Relaxed point defects in HgSe31Mg31 (P4mm)

Each is one defect in a periodic cell, named by the atoms that it adds and removes. Nearby atoms may have rearranged, and its site needn't be the most stable one. Unless it was free, the lattice is the bulk crystal's, which may come from another functional.

One interstitial Se atom (HgMg31Se32, charge +2), loosely relaxed in r2SCAN+rVV10:
64
Lattice="0 0 10.8961 10.9142 0 0 0 10.9142 0" pbc="T T T"
Se 2.722 2.679 0.01
Se 8.283 2.673 0.019
Se 5.507 5.467 0.025
Mg 8.214 5.464 0.004
Mg 5.507 8.172 0.004
Se 2.705 8.25 0.025
Se 8.314 8.27 0.035
Se 0.04 5.458 0.056
Se 5.498 10.911 0.058
Se 10.9 10.744 2.577
Se 0.031 2.619 2.673
Mg 2.766 2.729 2.739
Se 5.494 2.687 2.705
Mg 5.492 5.44 2.748
Se 2.738 5.457 2.705
Se 8.25 5.463 2.714
Se 5.501 8.199 2.714
Se 0.037 8.264 2.726
Se 2.657 10.887 2.681
Se 8.311 10.897 2.711
Mg 8.22 2.746 2.75
Mg 0.036 5.29 2.752
Mg 8.18 8.145 2.763
Mg 2.813 8.153 2.753
Mg 5.47 10.896 2.753
Se 5.505 0.005 5.404
Se 2.774 2.736 5.441
Se 8.228 2.739 5.446
Se 0.043 5.476 5.402
Se 5.502 5.464 5.442
Se 2.776 8.191 5.449
Mg 2.733 0.009 5.469
Mg 8.283 0.014 5.492
Mg 0.044 2.687 5.458
Mg 5.5 2.74 5.46
Mg 2.777 5.463 5.462
Mg 8.225 5.469 5.475
Mg 0.047 8.234 5.514
Mg 5.503 8.187 5.478
Se 8.232 8.198 5.46
Se 0.054 0.011 5.597
Mg 0.07 0.047 8.049
Mg 5.509 0.014 8.134
Mg 0.045 5.474 8.135
Se 2.818 0.011 8.197
Se 8.209 0.016 8.212
Mg 2.777 2.746 8.157
Se 5.504 2.737 8.195
Mg 8.228 2.749 8.164
Se 0.045 2.787 8.189
Se 2.771 5.47 8.198
Mg 5.502 5.467 8.165
Se 8.233 5.474 8.208
Se 0.049 8.181 8.22
Mg 2.78 8.193 8.167
Se 5.506 8.2 8.211
Mg 8.23 8.199 8.179
Hg 0.071 0.027 10.716
Mg 2.985 0.013 10.846
Mg 0.048 2.938 10.847
Mg 8.016 0.016 10.867
Mg 5.499 2.755 10.887
Mg 2.793 5.458 10.887
Mg 0.052 7.968 10.869

One interstitial Se atom (HgMg31Se32, charge +4), loosely relaxed in r2SCAN+rVV10:
64
Lattice="0 0 10.8961 10.9142 0 0 0 10.9142 0" pbc="T T T"
Se 8.297 2.743 0.018
Se 2.744 8.299 0.018
Se 2.723 2.72 0.06
Mg 5.56 0.025 2.733
Se 2.729 0.134 2.653
Se 8.316 0.106 2.659
Se 0.135 2.726 2.652
Se 2.793 2.79 2.715
Se 5.422 2.775 2.69
Mg 8.25 2.812 2.717
Se 2.776 5.423 2.691
Se 8.259 5.492 2.691
Mg 0.026 5.558 2.733
Mg 5.558 5.557 2.713
Mg 2.813 8.245 2.717
Mg 8.245 8.244 2.711
Se 0.106 8.315 2.66
Se 5.493 8.26 2.691
Mg 0.029 0.027 2.939
Se 2.783 2.783 5.345
Se 0.082 0.082 5.414
Se 5.513 0.072 5.42
Mg 8.23 0.052 5.448
Se 8.262 2.778 5.395
Se 0.072 5.512 5.421
Se 5.509 5.51 5.415
Mg 8.236 5.538 5.439
Mg 0.052 8.23 5.448
Mg 5.538 8.236 5.44
Se 2.778 8.261 5.396
Se 8.268 8.268 5.412
Mg 2.821 0.025 5.471
Mg 0.026 2.82 5.469
Mg 5.556 2.803 5.464
Mg 2.803 5.557 5.464
Mg 0.056 0.056 7.931
Mg 5.537 0.052 8.131
Mg 8.245 2.809 8.145
Mg 0.052 5.536 8.132
Mg 5.534 5.534 8.137
Mg 2.809 8.243 8.144
Mg 8.246 8.246 8.141
Se 2.748 0.104 8.205
Se 8.302 0.083 8.211
Se 0.105 2.747 8.202
Mg 2.808 2.808 8.17
Se 5.487 2.776 8.162
Se 2.776 5.487 8.161
Se 8.265 5.514 8.168
Se 0.083 8.301 8.21
Se 5.514 8.265 8.168
Mg 3.023 0.022 10.842
Mg 5.555 2.813 10.837
Mg 0.023 3.024 10.841
Mg 2.814 5.556 10.836
Hg 0.066 0.066 10.888
Se 5.522 0.077 10.893
Mg 8.032 0.051 10.867
Se 0.078 5.524 10.893
Se 5.505 5.504 10.886
Mg 8.222 5.536 10.865
Mg 0.052 8.032 10.867
Mg 5.538 8.221 10.864
Se 8.3 8.299 10.892

One interstitial Se atom (HgMg31Se32, charge -2), loosely relaxed in r2SCAN+rVV10:
64
Lattice="0 0 10.8961 10.9142 0 0 0 10.9142 0" pbc="T T T"
Mg 2.76 0.057 0.011
Mg 0.058 2.759 0.012
Hg 0.068 0.074 2.711
Se 3.017 0.056 2.719
Mg 5.525 0.066 2.711
Se 8.032 0.073 2.703
Mg 2.763 2.763 2.713
Se 5.517 2.848 2.71
Mg 8.271 2.773 2.706
Se 0.058 3.013 2.719
Mg 0.068 5.522 2.71
Se 2.847 5.516 2.709
Mg 5.525 5.524 2.711
Se 8.202 5.525 2.706
Se 0.071 8.03 2.702
Se 5.524 8.2 2.706
Mg 2.773 8.268 2.706
Mg 8.279 8.281 2.7
Mg 2.771 0.062 5.412
Mg 8.282 0.071 5.401
Mg 0.063 2.771 5.41
Se 2.8 2.799 5.44
Mg 5.52 2.785 5.424
Se 8.241 2.803 5.435
Mg 2.785 5.518 5.423
Se 5.524 5.523 5.45
Mg 8.264 5.525 5.42
Se 2.803 8.24 5.436
Mg 0.071 8.283 5.402
Mg 5.525 8.263 5.419
Se 8.252 8.253 5.429
Se 5.524 0.067 5.48
Se 0.068 5.526 5.479
Se 0.071 0.072 5.637
Mg 0.071 0.07 8.138
Se 2.847 0.063 8.158
Mg 5.523 0.066 8.151
Se 8.197 0.067 8.152
Se 0.064 2.847 8.157
Mg 2.782 2.78 8.159
Se 5.52 2.813 8.158
Mg 8.263 2.785 8.153
Mg 0.066 5.524 8.152
Se 2.812 5.518 8.158
Mg 5.523 5.522 8.154
Se 8.231 5.525 8.152
Se 0.067 8.197 8.153
Se 5.525 8.229 8.152
Mg 2.785 8.26 8.153
Mg 8.266 8.265 8.151
Se 0.055 0.055 10.639
Se 5.516 0.06 10.827
Se 0.062 5.515 10.829
Mg 8.262 0.062 10.891
Se 2.795 2.795 10.881
Mg 5.518 2.782 10.893
Se 8.24 2.801 10.872
Mg 2.783 5.516 10.893
Se 5.517 5.516 10.861
Mg 8.255 5.519 10.885
Se 2.802 8.243 10.872
Se 8.243 8.241 10.87
Mg 0.063 8.263 10.891
Mg 5.521 8.253 10.886

One interstitial Se atom (HgMg31Se32, charge -4), loosely relaxed in r2SCAN+rVV10:
64
Lattice="0 0 10.8961 10.9142 0 0 0 10.9142 0" pbc="T T T"
Se 8.224 2.658 0.012
Se 5.415 5.411 0.019
Mg 8.155 5.359 0.046
Se 7.985 7.992 0.007
Se 2.66 8.223 0.013
Mg 5.357 8.153 0.046
Mg 5.468 2.698 0.063
Mg 2.699 5.468 0.063
Mg 10.707 8.145 0.088
Mg 8.147 10.707 0.086
Mg 2.629 0.082 0.271
Mg 0.084 2.616 0.265
Se 0.562 0.552 1.796
Mg 2.321 2.318 2.699
Mg 8.217 8.217 2.739
Mg 5.711 0.002 2.812
Mg 8.202 2.71 2.758
Se 5.502 2.765 2.758
Mg 5.443 5.444 2.761
Se 2.765 5.502 2.758
Se 8.109 5.501 2.759
Mg 0.002 5.708 2.81
Se 5.5 8.11 2.76
Mg 2.708 8.203 2.76
Se 10.904 8.203 2.771
Se 8.205 10.904 2.769
Se 10.771 3.257 2.937
Se 3.26 10.77 2.945
Se 0.061 0.063 5.347
Mg 8.267 0.004 5.429
Se 2.751 2.751 5.435
Mg 0.004 8.267 5.428
Se 5.572 0.005 5.543
Mg 5.453 2.717 5.458
Se 8.151 2.762 5.497
Mg 10.904 2.806 5.476
Mg 2.717 5.454 5.458
Se 5.458 5.458 5.504
Mg 8.209 5.461 5.464
Se 0.004 5.571 5.541
Se 2.762 8.152 5.498
Mg 5.46 8.209 5.464
Se 8.171 8.172 5.478
Mg 2.804 10.904 5.482
Mg 0.118 0.129 7.841
Se 2.866 0.006 8.117
Se 8.14 0.005 8.123
Se 0.005 2.871 8.108
Se 0.003 8.142 8.118
Mg 5.508 0.007 8.185
Mg 2.701 2.703 8.198
Mg 8.22 2.698 8.206
Se 5.464 2.755 8.212
Se 8.152 5.448 8.197
Mg 0.005 5.511 8.183
Se 2.753 5.464 8.212
Mg 5.452 5.454 8.21
Mg 2.695 8.22 8.206
Se 5.447 8.152 8.196
Mg 8.214 8.215 8.212
Hg 10.751 10.748 10.325
Se 2.796 2.796 10.881
Se 10.892 5.447 10.885
Se 5.447 10.894 10.887

One interstitial Se atom (HgMg31Se32, charge +3, atomic moments summing to 0.6 μB), relaxed in r2SCAN+rVV10:
64
Lattice="0 0 10.8961 10.9142 0 0 0 10.9142 0" pbc="T T T"
Se 2.709 2.667 0.014
Se 8.292 2.667 0.015
Se 5.504 5.463 0.025
Mg 8.208 5.462 0.003
Mg 5.504 8.165 0.003
Se 2.703 8.256 0.017
Se 8.308 8.265 0.02
Se 5.503 -0.001 0.055
Se 0.042 5.461 0.055
Se 0.035 2.632 2.686
Mg 2.786 2.747 2.738
Se 5.499 2.687 2.711
Mg 8.208 2.757 2.742
Mg 5.498 5.448 2.749
Se 2.735 5.458 2.711
Se 8.263 5.464 2.716
Mg 2.817 8.15 2.744
Mg 8.185 8.145 2.75
Se 5.506 8.215 2.716
Se 0.044 8.296 2.71
Se 0.02 10.82 2.681
Se 2.669 10.897 2.69
Se 8.334 10.905 2.705
Mg 0.041 5.338 2.767
Mg 5.474 10.907 2.767
Se 5.503 0.003 5.425
Se 2.761 2.722 5.439
Se 8.241 2.724 5.442
Se 0.044 5.466 5.424
Se 5.502 5.462 5.447
Se 2.762 8.203 5.443
Se 8.245 8.206 5.448
Se 0.048 0.008 5.455
Mg 2.787 0.008 5.477
Mg 8.217 0.009 5.487
Mg 0.044 2.746 5.468
Mg 5.499 2.746 5.463
Mg 2.785 5.461 5.464
Mg 8.218 5.465 5.469
Mg 0.044 8.172 5.501
Mg 5.503 8.177 5.471
Mg 0.05 0.015 8.002
Mg 5.501 0.009 8.146
Mg 0.045 5.457 8.147
Se 2.748 0.005 8.201
Se 8.259 0.007 8.206
Se 0.044 2.71 8.201
Mg 2.782 2.746 8.16
Se 5.5 2.717 8.198
Mg 8.219 2.748 8.163
Se 2.755 5.462 8.199
Mg 5.5 5.461 8.171
Se 8.247 5.463 8.203
Se 0.045 8.221 8.207
Mg 2.785 8.179 8.165
Se 5.501 8.209 8.205
Mg 8.218 8.181 8.17
Hg 0.052 0.018 10.776
Mg 2.994 0.007 10.854
Mg 8.013 0.01 10.862
Mg 5.499 2.757 10.892
Mg 0.045 2.951 10.859
Mg 2.796 5.459 10.892
Mg 0.048 7.97 10.856

One interstitial Se atom (HgMg31Se32, charge +1, atomic moments summing to 0.7 μB), loosely relaxed in r2SCAN+rVV10:
64
Lattice="0 0 10.8961 10.9142 0 0 0 10.9142 0" pbc="T T T"
Mg 2.975 0.023 0.02
Se 2.734 2.695 0.004
Se 8.276 2.682 0.016
Mg 5.502 2.75 0.004
Se 0.041 5.442 0.017
Mg 2.796 5.461 0.006
Se 5.509 5.477 0.014
Mg 8.214 5.465 0.019
Mg 0.056 7.96 0.006
Mg 5.51 8.187 0.021
Se 2.704 8.253 0.032
Mg 8.024 0.019 0.076
Se 8.321 8.268 0.051
Se 10.845 10.568 2.399
Se 0.023 2.595 2.646
Mg 2.761 2.691 2.742
Se 5.488 2.769 2.714
Mg 0.028 5.224 2.723
Mg 5.488 5.443 2.749
Se 2.717 5.459 2.709
Se 8.263 5.464 2.719
Se 5.497 8.135 2.724
Se 0.051 8.2 2.745
Se 2.891 10.903 2.726
Mg 5.448 0.003 2.78
Se 8.029 0.001 2.774
Mg 8.21 2.709 2.754
Mg 2.826 8.199 2.766
Mg 8.164 8.185 2.779
Mg 2.749 0.017 5.441
Mg 0.046 2.678 5.412
Se 2.769 2.753 5.448
Se 0.044 5.48 5.397
Se 0.055 0.005 5.507
Se 5.503 0.011 5.497
Mg 8.263 0.022 5.475
Mg 5.501 2.737 5.454
Se 8.236 2.756 5.46
Mg 2.78 5.469 5.459
Se 5.503 5.47 5.457
Mg 8.225 5.476 5.47
Mg 0.054 8.239 5.509
Se 2.783 8.19 5.471
Mg 5.509 8.201 5.481
Se 8.238 8.199 5.477
Mg 0.084 0.083 7.964
Mg 0.051 5.481 8.122
Se 2.809 0.02 8.202
Mg 5.516 0.021 8.161
Se 8.241 0.021 8.235
Mg 2.781 2.745 8.16
Mg 8.233 2.745 8.173
Se 0.049 2.804 8.16
Se 5.507 2.757 8.198
Se 2.771 5.48 8.203
Mg 5.506 5.473 8.167
Se 8.241 5.484 8.214
Se 0.055 8.197 8.227
Mg 2.79 8.212 8.182
Se 5.514 8.192 8.222
Mg 8.236 8.217 8.193
Hg 0.063 0.013 10.61
Mg 0.052 2.908 10.84
Se 5.5 0 10.879

One interstitial Se atom (HgMg31Se32, charge -1, atomic moments summing to 0.6 μB), relaxed in r2SCAN+rVV10:
64
Lattice="0 0 10.8961 10.9142 0 0 0 10.9142 0" pbc="T T T"
Hg 0.066 0.064 2.699
Se 2.945 0.065 2.71
Mg 5.517 0.065 2.71
Se 8.092 0.065 2.712
Mg 2.786 2.785 2.708
Se 5.523 2.825 2.708
Mg 8.259 2.789 2.705
Se 0.066 2.945 2.71
Mg 0.065 5.518 2.71
Se 2.824 5.523 2.708
Mg 5.523 5.523 2.709
Se 8.221 5.522 2.708
Se 0.066 8.093 2.712
Se 5.523 8.219 2.708
Mg 2.789 8.258 2.705
Mg 8.257 8.256 2.705
Mg 2.783 0.065 5.421
Mg 8.261 0.065 5.426
Mg 0.066 2.782 5.422
Se 2.796 2.796 5.433
Mg 5.521 2.789 5.427
Se 8.249 2.795 5.431
Mg 2.79 5.521 5.427
Se 5.523 5.522 5.442
Mg 8.255 5.522 5.425
Se 2.796 8.249 5.431
Se 8.25 8.25 5.43
Mg 0.065 8.261 5.425
Mg 5.522 8.255 5.426
Se 5.522 0.065 5.461
Se 0.066 5.521 5.459
Se 0.064 0.064 5.573
Mg 0.066 0.067 8.144
Se 2.827 0.064 8.154
Mg 5.523 0.065 8.152
Se 8.219 0.065 8.157
Se 0.065 2.827 8.154
Mg 2.787 2.787 8.154
Se 5.521 2.804 8.156
Mg 8.257 2.787 8.154
Mg 0.067 5.522 8.151
Se 2.805 5.521 8.156
Mg 5.522 5.521 8.153
Se 8.24 5.522 8.155
Se 0.065 8.218 8.158
Se 5.523 8.238 8.155
Mg 2.788 8.255 8.154
Mg 8.258 8.258 8.153
Se 0.065 0.065 10.716
Se 5.523 0.064 10.846
Se 0.064 5.522 10.847
Mg 2.789 0.062 10.884
Mg 8.25 0.064 10.88
Mg 0.064 2.787 10.884
Se 2.796 2.795 10.879
Mg 5.522 2.79 10.884
Se 8.247 2.795 10.877
Mg 2.791 5.521 10.883
Se 5.522 5.521 10.868
Mg 8.252 5.52 10.884
Mg 0.065 8.249 10.882
Se 2.796 8.246 10.877
Se 8.248 8.247 10.877
Mg 5.52 8.252 10.883

Mg in place of one Hg atom (Mg32Se31, charge +2), loosely relaxed in r2SCAN+rVV10:
63
Lattice="0 0 10.8961 10.9142 0 0 0 10.9142 0" pbc="T T T"
Se 2.653 0.002 2.616
Se 8.261 0.002 2.615
Se 0.002 2.653 2.616
Se 0.002 8.26 2.616
Mg 5.452 0.002 2.69
Mg 2.737 2.738 2.688
Se 5.458 2.716 2.668
Mg 8.18 2.74 2.686
Mg 0.002 5.451 2.691
Se 2.715 5.459 2.667
Mg 5.46 5.46 2.693
Se 8.203 5.46 2.668
Mg 2.742 8.18 2.686
Se 5.461 8.203 2.668
Mg 8.179 8.178 2.686
Mg 10.911 10.911 2.903
Se 0 -0.001 5.383
Mg 2.736 0.003 5.396
Se 5.458 0.001 5.4
Mg 8.179 0.002 5.407
Mg 0.003 2.734 5.398
Se 2.716 2.716 5.404
Mg 5.458 2.742 5.405
Se 8.202 2.716 5.401
Se 0.002 5.457 5.4
Mg 2.742 5.458 5.405
Se 5.458 5.458 5.404
Mg 8.175 5.46 5.405
Mg 0.002 8.178 5.407
Se 2.716 8.203 5.401
Mg 5.46 8.175 5.405
Se 8.203 8.203 5.401
Mg 0.002 0.002 7.905
Mg 5.46 0.003 8.112
Mg 2.735 2.734 8.121
Se 5.457 2.715 8.144
Mg 8.181 2.736 8.122
Mg 0.003 5.46 8.112
Se 2.715 5.457 8.144
Mg 5.458 5.458 8.117
Se 8.203 5.458 8.144
Mg 2.736 8.181 8.122
Se 5.458 8.204 8.144
Mg 8.182 8.182 8.122
Se 2.667 0.001 8.196
Se 8.249 0.001 8.193
Se 0.001 2.667 8.197
Se 0.001 8.249 8.192
Mg 2.936 0.002 10.849
Se 5.459 0.001 10.848
Mg 7.984 0.002 10.848
Mg 0.001 2.936 10.85
Se 0.001 5.459 10.848
Mg 0.001 7.984 10.848
Se 2.666 2.667 10.854
Mg 5.461 2.746 10.853
Se 8.25 2.668 10.854
Mg 2.746 5.462 10.853
Se 5.458 5.458 10.853
Mg 8.17 5.455 10.854
Mg 5.456 8.17 10.854
Se 2.667 8.25 10.854
Se 8.252 8.252 10.854

Mg in place of one Hg atom (Mg32Se31, charge +1, atomic moments summing to 0.2 μB), loosely relaxed in r2SCAN+rVV10:
63
Lattice="0 0 10.8961 10.9142 0 0 0 10.9142 0" pbc="T T T"
Se 2.687 0.002 2.649
Se 8.23 0.001 2.649
Se 0.002 2.687 2.649
Se 0.001 8.229 2.649
Mg -0.001 -0.001 2.728
Mg 5.455 0.002 2.682
Mg 2.735 2.735 2.684
Se 5.459 2.724 2.674
Mg 8.184 2.735 2.683
Mg 0.002 5.455 2.683
Se 2.725 5.459 2.674
Mg 5.46 5.46 2.686
Se 8.194 5.459 2.674
Mg 2.735 8.184 2.683
Se 5.459 8.194 2.674
Mg 8.182 8.182 2.682
Se 0 0 5.374
Mg 2.726 0.003 5.401
Se 5.458 0.002 5.404
Mg 8.189 0.001 5.407
Mg 0.003 2.726 5.401
Se 2.724 2.724 5.405
Mg 5.459 2.735 5.405
Se 8.196 2.723 5.402
Se 0.002 5.458 5.404
Mg 2.735 5.458 5.405
Se 5.459 5.459 5.405
Mg 8.183 5.459 5.404
Mg 0.001 8.188 5.407
Se 2.723 8.196 5.402
Mg 5.459 8.182 5.404
Se 8.195 8.195 5.402
Mg 0.001 0.001 8.027
Mg 5.459 0.003 8.124
Mg 2.732 2.732 8.126
Se 5.458 2.723 8.136
Mg 8.186 2.733 8.125
Mg 0.003 5.459 8.124
Se 2.723 5.458 8.136
Mg 5.459 5.458 8.123
Se 8.195 5.458 8.136
Mg 2.733 8.186 8.125
Se 5.458 8.195 8.136
Mg 8.185 8.185 8.125
Se 2.694 0.001 8.169
Se 8.223 0.001 8.168
Se 0.002 2.694 8.168
Se 0.001 8.222 8.168
Se 5.457 0.001 10.849
Se 0.001 5.457 10.849
Mg 2.807 0.001 10.854
Mg 8.103 0.003 10.852
Se 2.695 2.695 10.853
Mg 5.46 2.735 10.853
Se 8.222 2.695 10.853
Mg 0.001 2.807 10.854
Mg 2.735 5.46 10.853
Se 5.459 5.459 10.852
Mg 8.182 5.457 10.854
Mg 0.003 8.103 10.852
Se 2.695 8.222 10.853
Mg 5.458 8.182 10.854
Se 8.224 8.224 10.853

Mg in place of one Se atom (HgMg32Se30, charge +2), loosely relaxed in r2SCAN+rVV10:
63
Lattice="0 0 10.8961 10.9142 0 0 0 10.9142 0" pbc="T T T"
Se 2.71 2.718 0.028
Se 5.472 5.463 -0.001
Se 2.697 8.196 0.012
Hg 0.182 10.908 0.119
Se 5.485 10.912 0.06
Mg 2.939 10.911 0.404
Se 8.421 0.004 2.668
Se 5.439 2.646 2.7
Se 0.039 2.721 2.671
Mg 8.217 2.729 2.706
Mg 2.733 2.826 2.702
Mg 0.024 5.461 2.736
Se 2.774 5.456 2.736
Mg 5.488 5.46 2.723
Se 8.19 5.46 2.699
Mg 2.734 8.091 2.699
Se 0.051 8.197 2.681
Mg 8.224 8.194 2.705
Se 5.436 8.269 2.701
Mg 5.806 0.001 2.753
Mg 0.424 0.005 2.882
Se 5.452 0 5.411
Se 2.736 2.647 5.395
Mg 0.005 2.738 5.435
Mg 5.473 2.733 5.434
Se 8.208 2.712 5.418
Se 0.03 5.448 5.438
Mg 2.756 5.454 5.448
Se 5.468 5.457 5.429
Mg 8.198 5.459 5.432
Mg 0.007 8.166 5.427
Mg 5.473 8.18 5.434
Se 8.21 8.203 5.415
Se 2.734 8.268 5.4
Se 0.088 10.913 5.421
Mg 8.231 10.913 5.43
Mg 2.781 0 5.762
Mg 10.901 10.909 8.038
Mg 8.187 2.731 8.143
Mg 0.011 5.451 8.136
Se 2.734 5.451 8.15
Mg 8.187 8.183 8.142
Mg 5.464 0 8.181
Se 8.199 0 8.165
Se 0.015 2.69 8.198
Mg 2.739 2.714 8.18
Se 5.455 2.712 8.167
Mg 5.472 5.455 8.154
Se 8.207 5.457 8.162
Se 0.01 8.213 8.189
Mg 2.74 8.19 8.175
Se 5.458 8.202 8.165
Se 2.703 10.909 8.373
Mg 8.094 0.006 10.857
Mg 5.466 2.747 10.874
Se 8.232 2.697 10.876
Mg 10.912 2.928 10.868
Se 0.016 5.452 10.879
Mg 2.768 5.456 10.891
Mg 8.178 5.461 10.876
Mg 10.909 7.978 10.87
Mg 5.471 8.17 10.872
Se 8.237 8.227 10.881

Mg in place of one Se atom (HgMg32Se30, charge +4), loosely relaxed in r2SCAN+rVV10:
63
Lattice="0 0 10.8961 10.9142 0 0 0 10.9142 0" pbc="T T T"
Se 8.276 2.676 0.007
Se 0.075 5.456 0.036
Se 5.472 5.453 0.016
Se 8.278 8.238 0.006
Se 5.481 0 0.075
Se 2.691 2.539 0.097
Se 2.713 8.347 0.069
Hg 0.054 10.91 0.051
Se 0.151 8.399 2.647
Se 8.256 0.004 2.666
Se 0.122 2.552 2.667
Se 5.442 2.665 2.709
Mg 8.215 2.75 2.722
Mg 2.794 2.931 2.738
Mg 0.036 5.432 2.746
Se 2.745 5.46 2.693
Mg 5.522 5.463 2.736
Se 8.264 5.466 2.703
Mg 2.799 7.99 2.731
Mg 8.226 8.179 2.716
Se 5.445 8.255 2.71
Mg 5.721 0.005 2.767
Mg 10.703 0.014 3.007
Se 0.104 0 5.427
Se 5.45 0.001 5.396
Se 2.76 2.656 5.38
Se 8.246 2.704 5.424
Se 0.065 5.463 5.416
Se 5.488 5.457 5.432
Mg 8.221 5.46 5.45
Se 8.253 8.213 5.415
Se 2.76 8.257 5.378
Mg 5.509 2.746 5.457
Mg 0.038 2.752 5.47
Mg 2.786 5.453 5.458
Mg 0.042 8.171 5.458
Mg 5.515 8.169 5.451
Mg 8.188 10.913 5.478
Mg 2.806 10.911 5.671
Mg 0.006 0.007 7.966
Mg 5.516 0.004 8.136
Mg 0.031 5.459 8.146
Mg 8.221 8.17 8.15
Se 8.255 0.002 8.21
Se 0.056 2.687 8.222
Mg 2.773 2.736 8.157
Se 5.477 2.705 8.191
Mg 8.216 2.747 8.156
Se 2.754 5.451 8.196
Mg 5.509 5.458 8.159
Se 8.241 5.458 8.179
Se 0.056 8.236 8.225
Mg 2.778 8.17 8.152
Se 5.484 8.214 8.184
Se 2.717 10.913 8.188
Mg 3.024 10.904 10.645
Mg 8.004 -0.001 10.856
Mg 5.506 2.75 10.89
Mg 0.022 2.938 10.87
Mg 2.792 5.468 10.88
Mg 8.202 5.457 10.877
Mg 0.027 7.973 10.871
Mg 5.518 8.158 10.886

Mg in place of one Se atom (HgMg32Se30, charge -2), loosely relaxed in r2SCAN+rVV10:
63
Lattice="0 0 10.8961 10.9142 0 0 0 10.9142 0" pbc="T T T"
Mg 8.233 5.446 0.007
Mg 2.783 5.458 0.018
Se 2.748 8.281 0.032
Mg 7.223 0.016 0.086
Mg 10.906 8.059 0.056
Mg 5.544 8.144 0.165
Mg 1.551 10.885 0.242
Se 2.908 10.902 2.537
Mg 2.78 2.711 2.707
Se 5.527 2.707 2.687
Mg 8.313 2.668 2.678
Se 0.095 2.759 2.682
Mg 0.064 5.436 2.725
Se 2.829 5.441 2.726
Se 8.239 5.442 2.745
Se 0.079 8.1 2.733
Mg 2.764 8.181 2.745
Mg 8.305 8.229 2.719
Mg 5.544 5.413 2.753
Mg 5.558 10.774 2.849
Se 8.127 10.907 2.794
Se 5.518 8.076 2.87
Mg 2.739 0.004 5.314
Mg 8.314 0.004 5.376
Mg 0.067 2.681 5.359
Se 2.8 2.717 5.443
Mg 5.541 2.75 5.385
Se 8.259 2.757 5.416
Mg 2.789 5.461 5.444
Mg 8.262 5.463 5.43
Mg 0.053 8.234 5.405
Se 0.148 0.003 5.503
Se 5.402 0.009 5.479
Se 0.093 5.457 5.467
Se 5.501 5.458 5.463
Se 2.787 8.211 5.481
Mg 5.533 8.172 5.51
Se 8.259 8.166 5.46
Se 8.249 0.018 7.992
Mg 0.101 0.052 8.122
Mg 5.611 0.15 8.092
Mg 8.272 2.735 8.146
Se 0.087 2.762 8.134
Se 5.535 2.846 8.051
Mg 0.066 5.483 8.145
Se 8.255 5.481 8.138
Mg 2.819 2.729 8.168
Se 2.799 5.478 8.184
Mg 5.541 5.519 8.15
Se 0.079 8.22 8.198
Mg 2.801 8.222 8.209
Se 5.522 8.248 8.206
Mg 8.263 8.226 8.189
Se 2.899 0.012 8.466
Mg 5.594 2.786 10.773
Se 0.124 5.431 10.846
Se 2.833 2.61 10.887
Mg 0.055 2.772 10.866
Se 8.274 2.873 10.859
Se 5.449 5.454 10.884
Se 8.212 8.02 10.89
Mg 4.398 10.892 10.877
Hg 9.815 10.882 10.891

Mg in place of one Se atom (HgMg32Se30, charge -4), loosely relaxed in r2SCAN+rVV10:
63
Lattice="0 0 10.8961 10.9142 0 0 0 10.9142 0" pbc="T T T"
Mg 8.214 5.418 0.012
Mg 2.788 5.565 0.028
Se 8.094 8.07 0.002
Mg 5.439 8.217 0.029
Se 2.768 8.217 0.067
Hg 0.118 0.01 0.174
Mg 2.823 0.284 0.247
Mg 10.815 8.254 0.218
Mg 2.903 2.439 2.594
Mg 5.108 0.108 2.685
Mg 8.291 2.622 2.668
Se 0.089 2.672 2.705
Se 5.61 2.868 2.707
Mg 0.056 5.355 2.75
Se 8.214 5.436 2.724
Se 2.784 5.451 2.749
Mg 5.487 5.493 2.706
Mg 8.222 8.247 2.73
Mg 1.058 10.68 2.694
Se 7.968 10.898 2.705
Se 5.437 8.194 2.758
Se 10.858 7.961 2.868
Mg 2.708 8.227 2.883
Mg 2.747 10.784 5.219
Mg 8.207 10.895 5.342
Se 5.441 0.003 5.432
Mg 0.063 2.684 5.371
Se 2.793 2.704 5.416
Mg 5.508 2.723 5.394
Se 8.223 2.735 5.425
Mg 2.75 5.41 5.449
Mg 8.233 5.44 5.413
Se 0.026 5.432 5.475
Se 5.502 5.463 5.454
Mg 0.029 8.191 5.499
Mg 5.468 8.2 5.469
Se 8.187 8.156 5.471
Se 10.889 10.898 5.482
Se 2.765 8.067 5.608
Se 0.036 2.863 8.035
Se 2.745 0.025 8.141
Mg 5.42 0.031 8.126
Se 8.122 0.007 8.074
Mg 2.768 2.721 8.134
Mg 8.245 2.71 8.142
Se 5.514 2.774 8.122
Mg 0.041 5.515 8.164
Se 2.766 5.485 8.171
Mg 5.471 5.485 8.17
Se 8.206 5.465 8.15
Se 5.48 8.188 8.18
Mg 8.21 8.22 8.197
Se 10.913 8.195 8.209
Mg 10.87 0.14 8.3
Mg 2.719 8.245 8.269
Mg 0.224 2.685 10.748
Se 5.531 0.028 10.793
Se 8.242 2.738 10.844
Se 2.919 2.975 10.78
Mg 5.56 2.762 10.879
Se 0.031 5.467 10.882
Se 5.514 5.492 10.873
Mg 8.324 10.797 10.863
